Relaxed structures from a DFT study of Mo on S's site in free-standing monolayer MoS2 (2H) under 2% biaxial compression

They can include metastable forms and reference structures, such as a clean host or a free molecule. Learned potentials proposed many of the starting structures, and made any amorphous part.

A slab (Mo37S71, charge -1, net moment 3 μB), relaxed in rev-vdW-DF2:
108
Lattice="18.6397 0 0 -9.3199 16.1425 0 0 0 19" pbc="T T F"
S 0 1.794 7.665
S 3.152 1.78 7.761
S 15.488 1.78 7.761
S -1.564 4.53 7.761
S 1.564 4.531 7.762
S 0 7.214 7.843
S -7.732 15.213 7.762
S -4.625 15.226 7.843
S 4.626 15.226 7.843
S 7.732 15.213 7.761
S 6.228 1.797 7.876
S 9.32 1.796 7.904
S 12.411 1.797 7.876
S 4.672 4.491 7.865
S 7.771 4.486 7.908
S 10.868 4.486 7.908
S 13.967 4.491 7.864
S -3.117 7.186 7.876
S 3.117 7.186 7.877
S 6.217 7.177 7.908
S 9.32 7.175 7.92
S 12.422 7.177 7.908
S -4.662 9.864 7.905
S -1.556 9.876 7.891
S 1.556 9.876 7.891
S 4.662 9.864 7.905
S 7.766 9.86 7.908
S 10.873 9.86 7.908
S -6.208 12.54 7.877
S -3.098 12.548 7.891
S 3.098 12.548 7.891
S 6.209 12.54 7.876
S 9.32 12.541 7.864
S 0 12.555 7.897
S -1.543 15.242 7.891
S 1.542 15.242 7.891
Mo 0.001 0.03 9.27
Mo -1.527 2.675 9.272
Mo 1.527 2.675 9.27
Mo 3.101 0.004 9.374
Mo 15.539 0.004 9.374
Mo 4.638 2.683 9.429
Mo 14.002 2.683 9.428
Mo -3.09 5.366 9.428
Mo 0 5.374 9.374
Mo 3.089 5.365 9.429
Mo -7.771 13.475 9.429
Mo 7.771 13.475 9.428
Mo 6.21 0 9.46
Mo 9.32 -0.001 9.488
Mo 12.429 0 9.46
Mo 7.761 2.688 9.49
Mo 10.879 2.688 9.49
Mo 6.205 5.376 9.485
Mo 9.32 5.378 9.504
Mo 12.434 5.376 9.485
Mo -4.655 8.067 9.49
Mo -1.552 8.069 9.46
Mo 1.552 8.069 9.461
Mo 4.655 8.067 9.49
Mo 7.764 8.072 9.505
Mo 10.875 8.072 9.505
Mo -6.214 10.768 9.49
Mo -3.106 10.762 9.488
Mo 0 10.761 9.485
Mo 3.106 10.762 9.488
Mo 6.214 10.768 9.49
Mo 9.32 10.771 9.485
Mo -4.662 13.454 9.46
Mo -1.554 13.452 9.485
Mo 1.554 13.452 9.484
Mo 4.662 13.454 9.46
S 2.959 1.785 10.959
S 15.68 1.785 10.96
S -1.473 4.361 10.96
S 1.472 4.36 10.959
S 4.619 4.46 11.038
S 14.021 4.46 11.038
S 0 7.128 11.018
S 9.32 12.603 11.038
S -4.7 15.269 11.018
S 4.701 15.269 11.018
S -7.833 15.378 10.959
S 7.834 15.378 10.959
S 6.167 1.792 11.05
S 9.32 1.791 11.079
S 12.472 1.792 11.05
S 7.752 4.477 11.083
S 10.887 4.477 11.083
S -3.083 7.136 11.05
S 3.083 7.136 11.05
S 6.2 7.166 11.083
S 9.32 7.174 11.094
S 12.439 7.165 11.083
S -4.658 9.866 11.079
S -1.551 9.85 11.068
S 1.551 9.85 11.068
S 4.658 9.866 11.079
S 7.768 9.881 11.083
S 10.872 9.881 11.083
S -6.235 12.596 11.05
S -3.118 12.564 11.068
S 0 12.555 11.075
S 3.118 12.565 11.068
S 6.235 12.596 11.05
S -1.567 15.251 11.068
S 1.567 15.251 11.068
Mo 0.003 1.793 11.335
